Relaxed crystal structures

HfAg3 (P4/nmm), relaxed in r2SCAN:
{"group": "P4/nmm", "origin": 2, "cell": {"a": 3.05, "c": 15.968}, "sites": [["Hf", "2c", 0.25, 0.25, 0.0667], ["Ag", "2c", 0.25, 0.25, 0.3218], ["Ag", "2c", 0.25, 0.25, 0.5596], ["Ag", "2c", 0.25, 0.25, 0.7985]]}

Ag3Sb (Pmmn), relaxed in OFR2:
{"group": "Pmmn", "origin": 2, "cell": {"a": 4.813, "b": 5.948, "c": 5.275}, "sites": [["Ag", "2a", 0.25, 0.25, 0.1757], ["Ag", "4e", 0.25, 0.0017, 0.6543], ["Sb", "2b", 0.25, 0.75, 0.1679]]}
